Relaxed point defects in SrGaCuBeSe4 (P31)

Each is one defect in a periodic cell, named by the atoms that it adds and removes. Nearby atoms may have rearranged, and its site needn't be the most stable one. Unless it was free, the lattice is the bulk crystal's, which may come from another functional.

As in place of one Se atom (AsBe9Cu9Ga9Se35Sr9, charge +1), relaxed in r2SCAN:
72
Lattice="9.57 5.5252 0 0 11.0505 0 0 0 15.6573" pbc="T T T"
Sr 1.778 3.055 0.049
Sr 8.104 14.05 0.001
Se 4.938 2.938 0.687
Se 1.692 8.457 0.695
Cu 2.595 10.618 1.283
Cu 9.024 10.636 1.324
Cu 5.772 5.082 1.427
As 7.713 8.754 1.367
Ga 8.811 6.939 2.405
Se 1.522 4.836 2.642
Ga 2.29 7.104 2.611
Se 4.613 10.381 2.626
Ga 5.511 12.61 2.605
Se 1.577 1.268 2.679
Se 7.858 4.803 2.682
Se 4.659 6.818 2.706
Se 7.9 12.382 2.698
Be 2.294 3.09 3.832
Be 5.401 8.634 3.806
Se 7.598 8.626 3.928
Be 8.659 14.12 3.883
Se 4.45 2.835 4.357
Se 1.264 8.381 4.361
Sr 6.035 5.464 5.204
Sr 2.911 11.024 5.234
Sr 9.322 11.069 5.202
Se 1.392 2.785 5.896
Se 4.621 8.279 5.902
Se 7.756 13.815 5.927
Cu 2.288 7.983 6.553
Cu 5.438 13.522 6.576
Cu 8.886 8.018 6.978
Ga 2.295 3.979 7.817
Ga 5.469 9.5 7.801
Se 1.466 9.916 7.845
Se 7.827 9.99 7.792
Ga 8.674 15.021 7.798
Se 4.66 4.392 7.903
Se 1.325 6.175 7.903
Se 7.674 6.174 7.853
Se 4.494 11.694 7.905
Be 5.787 5.977 9.106
Be 2.568 11.47 9.073
Be 8.963 11.506 9.07
Se 1.677 2.409 9.546
Se 4.93 7.971 9.576
Se 8.101 13.497 9.573
Sr 1.76 8.04 10.419
Sr 8.13 8.108 10.374
Sr 4.974 13.53 10.435
Se 0.101 5.309 11.125
Se 3.283 10.852 11.133
Se 6.533 5.371 11.179
Cu 1.541 3.439 11.742
Cu 4.702 8.99 11.798
Cu 7.912 14.515 11.792
Ga 4.974 5.507 13.037
Se 3.398 7.321 13.042
Ga 1.799 11.024 13.024
Ga 8.213 11.028 13.03
Se 0.248 1.847 13.138
Se 3.588 3.551 13.102
Se 0.39 9.09 13.118
Se 6.743 9.099 13.15
Se 6.627 12.842 13.064
Be 7.747 7.25 13.701
Be 1.517 7.518 14.305
Be 4.722 13.04 14.286
Se 0.246 5.752 14.795
Se 6.604 5.805 14.814
Se 3.416 11.313 14.77
Sr 4.835 8.518 15.656

As in place of one Se atom (AsBe9Cu9Ga9Se35Sr9, charge +3), relaxed in r2SCAN:
72
Lattice="9.57 5.5252 0 0 11.0505 0 0 0 15.6573" pbc="T T T"
Sr 1.822 3.042 0.016
Se 4.942 2.931 0.676
Se 1.703 8.455 0.671
Cu 2.61 10.604 1.28
Cu 5.772 5.046 1.438
Cu 9.039 10.758 1.38
As 7.77 8.812 1.511
Ga 8.849 6.922 2.478
Se 1.537 4.823 2.618
Ga 2.303 7.121 2.588
Se 4.649 10.36 2.588
Ga 5.49 12.616 2.599
Se 1.614 1.267 2.673
Se 7.875 4.801 2.675
Se 4.685 6.811 2.669
Se 7.885 12.415 2.711
Be 5.385 8.631 3.833
Be 2.293 3.084 3.861
Be 8.67 14.141 3.923
Se 7.601 8.63 4
Se 4.453 2.83 4.361
Se 1.282 8.374 4.356
Sr 6.029 5.456 5.22
Sr 2.926 11.025 5.241
Sr 9.338 11.082 5.228
Se 1.39 2.785 5.899
Se 4.613 8.262 5.898
Se 7.757 13.813 5.936
Cu 2.275 7.971 6.552
Cu 5.441 13.497 6.583
Cu 8.895 8.011 7.01
Ga 2.305 3.976 7.818
Se 7.668 6.17 7.849
Ga 5.473 9.492 7.805
Se 1.462 9.915 7.819
Se 7.83 9.992 7.782
Ga 8.671 15.024 7.809
Se 4.667 4.386 7.893
Se 1.335 6.171 7.911
Se 4.496 11.681 7.906
Be 5.792 5.976 9.111
Be 2.559 11.463 9.059
Be 8.965 11.503 9.076
Se 1.676 2.406 9.539
Se 4.924 7.968 9.579
Se 8.098 13.494 9.577
Sr 1.748 8.044 10.394
Sr 8.127 8.109 10.352
Sr 4.963 13.526 10.413
Se 0.104 5.3 11.132
Se 3.265 10.838 11.125
Se 6.531 5.371 11.193
Cu 1.533 3.43 11.738
Cu 4.689 9.005 11.793
Cu 7.91 14.523 11.784
Ga 4.965 5.51 13.038
Se 3.379 7.317 13.027
Ga 1.777 11.024 13.002
Ga 8.183 11.034 12.996
Se 6.614 12.848 13.047
Se 0.24 1.847 13.14
Se 3.582 3.546 13.088
Se 0.375 9.072 13.113
Se 6.72 9.094 13.131
Be 7.728 7.234 13.656
Be 1.516 7.519 14.29
Be 4.724 13.045 14.267
Se 0.194 5.717 14.813
Se 6.579 5.835 14.837
Se 3.392 11.313 14.761
Sr 4.838 8.531 15.606
Sr 8.093 14.082 15.631

As in place of one Se atom (AsBe9Cu9Ga9Se35Sr9, charge +2, atomic moments summing to 0.7 μB), relaxed in r2SCAN:
72
Lattice="9.57 5.5252 0 0 11.0505 0 0 0 15.6573" pbc="T T T"
Sr 1.836 3.039 0.013
Se 4.943 2.936 0.678
Se 1.679 8.455 0.685
Cu 2.599 10.608 1.273
Cu 5.766 5.066 1.432
Cu 9.037 10.757 1.361
As 7.77 8.8 1.482
Ga 8.843 6.916 2.481
Se 1.521 4.82 2.624
Ga 2.289 7.119 2.596
Se 4.621 10.371 2.608
Ga 5.482 12.616 2.601
Se 1.602 1.267 2.671
Se 7.857 4.803 2.68
Se 4.668 6.822 2.678
Se 7.876 12.408 2.718
Be 5.379 8.639 3.831
Be 2.287 3.081 3.855
Be 8.668 14.138 3.915
Se 7.594 8.632 3.981
Se 4.445 2.834 4.36
Se 1.272 8.372 4.362
Sr 6.019 5.456 5.226
Sr 9.335 11.088 5.241
Sr 2.918 11.022 5.252
Se 1.385 2.786 5.902
Se 4.616 8.268 5.908
Se 7.752 13.82 5.934
Cu 2.282 7.977 6.563
Cu 5.434 13.514 6.585
Cu 8.891 8.016 7.011
Ga 2.299 3.978 7.823
Ga 5.467 9.498 7.812
Se 1.462 9.917 7.836
Se 7.824 9.993 7.794
Ga 8.671 15.024 7.812
Se 4.661 4.393 7.905
Se 1.329 6.173 7.916
Se 7.669 6.172 7.855
Se 4.492 11.69 7.907
Be 5.787 5.978 9.115
Be 2.562 11.465 9.071
Be 8.96 11.506 9.076
Se 1.673 2.406 9.543
Se 4.924 7.97 9.581
Se 8.097 13.495 9.578
Sr 1.752 8.049 10.409
Sr 8.129 8.108 10.369
Sr 4.973 13.528 10.422
Se 0.106 5.306 11.129
Se 3.273 10.848 11.135
Se 6.537 5.377 11.191
Cu 1.539 3.431 11.74
Cu 4.693 8.995 11.8
Cu 7.912 14.52 11.787
Ga 4.973 5.514 13.038
Se 3.38 7.316 13.038
Ga 1.785 11.017 13.016
Ga 8.184 11.027 12.993
Se 0.25 1.849 13.145
Se 3.594 3.551 13.091
Se 0.381 9.075 13.12
Se 6.729 9.094 13.146
Se 6.623 12.848 13.055
Be 7.745 7.246 13.678
Be 1.509 7.51 14.303
Be 4.727 13.038 14.27
Se 0.209 5.709 14.793
Se 6.595 5.836 14.833
Se 3.41 11.313 14.761
Sr 4.814 8.532 15.613
Sr 8.09 14.082 15.631

As in place of one Se atom (AsBe9Cu9Ga9Se35Sr9, atomic moments summing to 0.6 μB), relaxed in r2SCAN:
72
Lattice="9.57 5.5252 0 0 11.0505 0 0 0 15.6573" pbc="T T T"
Sr 4.931 8.526 0.029
Se 4.909 2.925 0.672
Se 1.719 8.461 0.706
Se 8.1 8.469 0.696
Cu 2.625 10.694 1.211
Cu 5.777 5.099 1.337
Cu 8.994 10.626 1.344
Se 1.491 4.815 2.636
Se 7.856 4.814 2.628
Ga 2.287 7.087 2.602
Ga 8.66 7.086 2.596
Ga 5.483 12.607 2.6
Se 1.482 1.281 2.677
Se 4.678 6.816 2.695
Se 4.664 10.345 2.674
Se 7.872 12.345 2.673
Be 2.266 3.064 3.855
Be 5.46 8.597 3.879
Be 8.644 14.114 3.855
Se 4.434 2.845 4.342
Se 1.242 8.363 4.352
Se 7.629 8.359 4.357
Sr 6.075 5.492 5.216
Sr 2.882 11.022 5.224
Sr 9.267 11.023 5.211
Se 1.371 2.767 5.911
Se 4.563 8.276 5.928
Se 7.747 13.813 5.909
Cu 2.245 7.992 6.565
Cu 8.625 7.987 6.569
Cu 5.429 13.516 6.555
Ga 2.27 3.969 7.816
Ga 5.458 9.493 7.819
Ga 8.647 15.017 7.807
Se 4.635 4.397 7.861
Se 1.299 6.169 7.897
Se 7.671 6.166 7.894
Se 1.441 9.926 7.854
Se 7.825 9.926 7.859
Se 4.484 11.693 7.888
Be 5.754 5.96 9.085
Be 2.571 11.48 9.087
Be 8.957 11.482 9.084
Se 1.702 2.424 9.568
Se 4.899 7.959 9.586
Se 8.091 13.479 9.567
Sr 8.136 8.031 10.426
Sr 1.76 8.06 10.441
Sr 4.955 13.546 10.421
Se 0.122 5.327 11.137
Se 6.484 5.327 11.135
Se 3.278 10.87 11.143
Cu 1.538 3.456 11.793
Cu 4.706 9.032 11.808
Cu 7.96 14.545 11.773
Ga 4.988 5.529 13.018
Ga 8.206 11.045 13.025
Se 6.662 12.892 13.024
Se 0.196 1.828 13.052
Se 3.599 3.567 13.103
Se 3.425 7.358 13.077
Se 0.413 9.123 13.124
Se 6.77 9.118 13.124
Ga 1.833 11.092 13.106
Be 4.796 13.057 14.238
Be 1.518 7.547 14.298
Be 7.897 7.543 14.293
Se 0.235 5.792 14.793
Se 6.597 5.778 14.789
As 3.497 11.34 14.816
Sr 1.704 3.042 15.625
Sr 8.122 14.072 15.631

As in place of one Se atom (AsBe21Cu21Ga21Se83Sr21, charge -1), relaxed in r2SCAN:
168
Lattice="0 0 15.6573 15.95 -5.5252 0 12.76 11.0505 0" pbc="T T T"
Sr 17.543 -2.535 0.008
Sr 8.092 3.023 -0.001
Sr 11.298 8.584 0.012
Se 8.086 -2.569 0.707
As 14.396 -2.501 0.663
Se 4.877 2.958 0.715
Se 11.279 2.952 0.705
Se 17.671 2.959 0.702
Se 24.042 2.954 0.705
Se 14.479 8.483 0.706
Cu 21.747 -0.411 1.347
Cu 12.184 5.112 1.346
Cu 18.569 5.123 1.348
Cu 24.973 5.12 1.347
Cu 15.338 -0.473 1.367
Cu 2.597 -0.383 1.362
Cu 8.994 -0.409 1.35
Ga 15.003 -3.887 2.461
Se 4.685 -0.697 2.641
Se 17.446 -0.689 2.646
Ga 5.477 1.579 2.598
Ga 11.872 1.569 2.602
Ga 18.25 1.566 2.599
Se 7.869 4.822 2.639
Se 14.258 4.825 2.635
Se 20.64 4.832 2.641
Ga 8.672 7.094 2.597
Ga 15.054 7.094 2.598
Ga 21.451 7.104 2.6
Se 17.425 -4.229 2.725
Se 11.05 -0.688 2.665
Se 7.874 1.313 2.686
Se 14.265 1.326 2.678
Se 20.647 1.321 2.681
Se 27.033 4.824 2.656
Se 11.061 6.821 2.682
Se 17.449 6.842 2.682
Se 23.833 6.842 2.679
Be 18.216 -2.455 3.857
Be 11.87 -2.444 3.868
Be 8.651 3.078 3.868
Be 15.031 3.078 3.868
Be 21.42 3.082 3.864
Be 11.833 8.6 3.858
Be 18.226 8.608 3.865
Se 17.199 2.848 4.348
Se 14.012 -2.71 4.369
Se 4.437 2.845 4.355
Se 10.816 2.846 4.355
Se 23.583 2.839 4.355
Se 14.004 8.352 4.356
Se 20.388 8.365 4.356
Sr 15.63 -0.051 5.192
Sr 2.873 -0.017 5.202
Sr 9.27 -0.02 5.214
Sr 22.03 -0.019 5.207
Sr 12.46 5.503 5.209
Sr 18.843 5.506 5.206
Sr 25.259 5.522 5.187
Se 10.935 -2.754 5.921
Se 17.321 -2.753 5.926
Se 7.751 2.772 5.927
Se 14.128 2.767 5.924
Se 20.512 2.773 5.919
Se 10.945 8.282 5.926
Se 17.321 8.293 5.921
Cu 14.99 -3.061 6.57
Cu 5.425 2.469 6.565
Cu 11.804 2.465 6.567
Cu 18.186 2.469 6.562
Cu 24.573 2.466 6.565
Cu 14.998 7.987 6.567
Cu 21.379 7.994 6.568
Ga 5.465 -1.557 7.814
Ga 11.847 -1.564 7.81
Ga 18.227 -1.554 7.81
Ga 8.654 3.967 7.822
Ga 15.036 3.958 7.817
Ga 21.421 3.971 7.811
Se 23.785 4.407 7.847
Ga 11.847 9.487 7.818
Se 7.83 -1.119 7.862
Se 14.212 -1.113 7.864
Se 20.597 -1.114 7.86
Se 4.494 0.642 7.896
Se 10.87 0.64 7.904
Se 17.247 0.644 7.891
Se 11.022 4.404 7.865
Se 17.404 4.408 7.859
Se 7.682 6.168 7.902
Se 14.063 6.161 7.904
Se 20.439 6.168 7.898
Se 26.822 6.159 7.899
Se 14.214 9.928 7.862
Be 2.581 0.431 9.086
Be 8.952 0.432 9.089
Be 15.34 0.428 9.095
Be 21.716 0.432 9.091
Be 12.146 5.953 9.092
Be 18.528 5.955 9.089
Be 24.904 5.951 9.084
Se 11.259 -3.108 9.556
Se 17.657 -3.099 9.561
Se 8.071 2.423 9.569
Se 14.458 2.421 9.571
Se 20.839 2.427 9.562
Se 11.269 7.944 9.57
Se 17.648 7.946 9.563
Sr 14.52 -3.011 10.419
Sr 4.934 2.522 10.438
Sr 11.331 2.509 10.437
Sr 17.711 2.51 10.431
Sr 24.089 2.526 10.432
Sr 14.519 8.042 10.436
Sr 20.908 8.038 10.433
Se 3.306 -0.204 11.136
Se 9.667 -0.197 11.142
Se 16.07 -0.188 11.145
Se 6.477 5.328 11.148
Se 12.859 5.325 11.149
Se 19.25 5.331 11.143
Se 25.618 5.321 11.134
Cu 11.102 -2.057 11.767
Cu 17.476 -2.067 11.78
Cu 7.902 3.463 11.787
Cu 14.29 3.462 11.786
Cu 20.673 3.464 11.778
Cu 11.103 8.992 11.781
Cu 17.493 8.988 11.778
Se 16.177 -3.735 13.012
Ga 1.803 -0.006 13.021
Ga 8.181 -0.001 13.04
Ga 14.574 -0.018 13.047
Ga 20.929 -0.017 13.042
Ga 11.369 5.525 13.043
Ga 17.759 5.523 13.037
Ga 24.142 5.508 13.043
Se 6.772 -1.953 13.12
Se 13.157 -1.957 13.059
Se 19.504 -1.951 13.135
Se 6.606 1.822 13.084
Se 12.998 1.819 13.077
Se 19.384 1.828 13.076
Se 9.952 3.577 13.119
Se 16.34 3.585 13.112
Se 22.711 3.566 13.118
Se 22.577 7.345 13.072
Se 9.808 7.353 13.081
Se 16.195 7.353 13.08
Se 13.149 9.089 13.119
Be 14.299 -3.476 14.346
Be 4.69 2.024 14.321
Be 11.092 2.02 14.304
Be 17.473 2.026 14.296
Be 23.85 2.014 14.31
Be 14.284 7.54 14.31
Be 20.679 7.546 14.308
Se 3.415 0.259 14.788
Se 9.802 0.268 14.791
Se 16.186 0.297 14.8
Se 22.563 0.257 14.789
Se 13.001 5.781 14.79
Se 19.386 5.791 14.789
Se 25.762 5.781 14.777
Sr 14.491 3.011 15.646
Sr 11.349 -2.483 15.65
Sr 20.868 3.033 15.655
Sr 17.676 8.569 15.655
